Relaxed structures: ZrSeS on PtSTe

In the stack, the two sheets are strained by up to about 3% to share a cell.

The stack (Pt7S14Se7Te7Zr7), relaxed in r2SCAN+rVV10:
42
Lattice="9.9104 0 0 -4.9552 8.5827 0 0 0 23.2028" pbc="T T F"
S 4.246 0.817 6.994
S 0.708 2.044 6.995
S 7.081 3.269 6.994
S 3.539 4.497 6.995
S 0 5.721 6.997
S -3.539 6.947 6.994
S 2.83 8.173 6.994
Pt 9.909 0 8.205
Pt 6.37 1.226 8.207
Pt 2.832 2.454 8.207
Pt -0.706 3.676 8.21
Pt 5.665 4.903 8.207
Pt 2.122 6.132 8.21
Pt -1.417 7.357 8.208
Te 2.122 0.414 9.652
Te 8.489 1.632 9.659
Te 4.957 2.86 9.663
Te 1.416 4.087 9.663
Te -2.121 5.313 9.659
Te 4.251 6.535 9.652
Te 0.707 7.768 9.663
S 5.974 0.989 13.192
S -0.394 2.215 13.199
S 3.143 3.438 13.193
S 6.676 4.664 13.197
S 0.309 5.891 13.193
S 3.847 7.123 13.206
S -2.519 8.34 13.205
Zr 0.309 0.17 14.586
Zr 3.85 1.397 14.586
Zr 7.387 2.622 14.586
Zr 1.018 3.847 14.586
Zr 4.558 5.074 14.586
Zr -1.813 6.301 14.587
Zr 1.725 7.527 14.587
Se 8.095 0.58 16.199
Se 1.727 1.806 16.198
Se 5.265 3.03 16.199
Se -1.106 4.257 16.198
Se 2.433 5.482 16.198
Se 5.973 6.708 16.198
Se -0.396 7.935 16.199
